Relaxed structures: NaIrF6

A uniaxial stress strained NaIrF6 along [1-100]. Positive strain is tensile. The atoms and the rest of the lattice relaxed, so that the only stress is the imposed one.

NaIrF6 (R-3), spin-polarized, relaxed in PBEsol (our DFT code) (doubtful: two programs disagree under PBEsol):
{"group": "R-3", "cell": {"a": 5.567, "c": 14.58}, "sites": [["F", "18f", 0.0376, 0.6239, 0.2416], ["Ir", "3b", 0, 0, 0.5], ["Na", "3a", 0, 0, 0]]}

NaIrF6 (R-3), -1.5% uniaxial strain along [1-100], spin-polarized, relaxed in r2SCAN (our DFT code) (doubtful: two programs disagree under PBEsol):
{"group": "P-1", "cell": {"a": 5.104, "b": 5.165, "c": 5.78, "alpha": 63.84, "beta": 64.44, "gamma": 61.19}, "sites": [["F", "2i", 0.1419, 0.7167, 0.7241], ["F", "2i", 0.2733, 0.5719, 0.2797], ["F", "2i", 0.4243, 0.127, 0.7256], ["Ir", "1h", 0.5, 0.5, 0.5], ["Na", "1a", 0, 0, 0]]}

NaIrF6 (R-3), -1.5% uniaxial strain along [1-100], spin-polarized, relaxed in PBEsol (GPAW) (doubtful: two programs disagree under PBEsol):
{"group": "P-1", "cell": {"a": 5.285, "b": 5.288, "c": 5.786, "alpha": 63.33, "beta": 63.58, "gamma": 60.87}, "sites": [["F", "2i", 0.1481, 0.7185, 0.7219], ["F", "2i", 0.2764, 0.5865, 0.2778], ["F", "2i", 0.4122, 0.1437, 0.7207], ["Ir", "1h", 0.5, 0.5, 0.5], ["Na", "1a", 0, 0, 0]]}

NaIrF6 (R-3), +1.5% uniaxial strain along [1-100], spin-polarized, relaxed in r2SCAN (our DFT code) (doubtful: two programs disagree under PBEsol):
{"group": "P-1", "cell": {"a": 5.203, "b": 5.224, "c": 5.753, "alpha": 90.39, "beta": 116.35, "gamma": 119.33}, "sites": [["F", "2i", 0.1422, 0.2775, 0.7201], ["F", "2i", 0.1448, 0.4204, 0.2725], ["F", "2i", 0.4422, 0.8533, 0.7262], ["Ir", "1g", 0, 0.5, 0.5], ["Na", "1a", 0, 0, 0]]}

NaIrF6 (R-3), +1.5% uniaxial strain along [1-100], spin-polarized, relaxed in PBEsol (GPAW) (doubtful: two programs disagree under PBEsol):
{"group": "P-1", "cell": {"a": 5.353, "b": 5.401, "c": 5.781, "alpha": 90.08, "beta": 117.49, "gamma": 119.58}, "sites": [["F", "2i", 0.1269, 0.4059, 0.2754], ["F", "2i", 0.1303, 0.28, 0.7234], ["F", "2i", 0.4419, 0.8457, 0.7218], ["Ir", "1g", 0, 0.5, 0.5], ["Na", "1a", 0, 0, 0]]}

NaIrF6 (R-3), +3% uniaxial strain along [1-100], spin-polarized, relaxed in r2SCAN (our DFT code) (doubtful: two programs disagree under PBEsol):
{"group": "P-1", "cell": {"a": 5.191, "b": 5.285, "c": 5.728, "alpha": 64.18, "beta": 63.33, "gamma": 60.99}, "sites": [["F", "2i", 0.1333, 0.7207, 0.7278], ["F", "2i", 0.2798, 0.5886, 0.2714], ["F", "2i", 0.4153, 0.1449, 0.7189], ["Ir", "1h", 0.5, 0.5, 0.5], ["Na", "1a", 0, 0, 0]]}

NaIrF6 (R-3), +3% uniaxial strain along [1-100], spin-polarized, relaxed in PBEsol (our DFT code) (doubtful: two programs disagree under PBEsol):
{"group": "P-1", "cell": {"a": 5.611, "b": 5.705, "c": 5.776, "alpha": 61.43, "beta": 61.17, "gamma": 60.56}, "sites": [["F", "2i", 0.1837, 0.7172, 0.7282], ["F", "2i", 0.2787, 0.6294, 0.272], ["F", "2i", 0.3673, 0.188, 0.7248], ["Ir", "1h", 0.5, 0.5, 0.5], ["Na", "1a", 0, 0, 0]]}

NaIrF6 (R-3), +3% uniaxial strain along [1-100], other dimensions held, spin-polarized, relaxed in r2SCAN (our DFT code) (doubtful: two programs disagree under PBEsol):
{"group": "P-1", "cell": {"a": 5.181, "b": 5.298, "c": 5.805, "alpha": 63.27, "beta": 63.49, "gamma": 60.73}, "sites": [["F", "2i", 0.1479, 0.7162, 0.7262], ["F", "2i", 0.273, 0.5823, 0.28], ["F", "2i", 0.4152, 0.1384, 0.725], ["Ir", "1h", 0.5, 0.5, 0.5], ["Na", "1a", 0, 0, 0]]}

NaIrF6 (R-3), +3% uniaxial strain along [1-100], other dimensions held, spin-polarized, relaxed in PBEsol (our DFT code) (doubtful: two programs disagree under PBEsol):
{"group": "P-1", "cell": {"a": 5.57, "b": 5.696, "c": 5.838, "alpha": 61.27, "beta": 61.51, "gamma": 60.73}, "sites": [["F", "2i", 0.1897, 0.7154, 0.7279], ["F", "2i", 0.2682, 0.6292, 0.2819], ["F", "2i", 0.3694, 0.1853, 0.7283], ["Ir", "1h", 0.5, 0.5, 0.5], ["Na", "1a", 0, 0, 0]]}
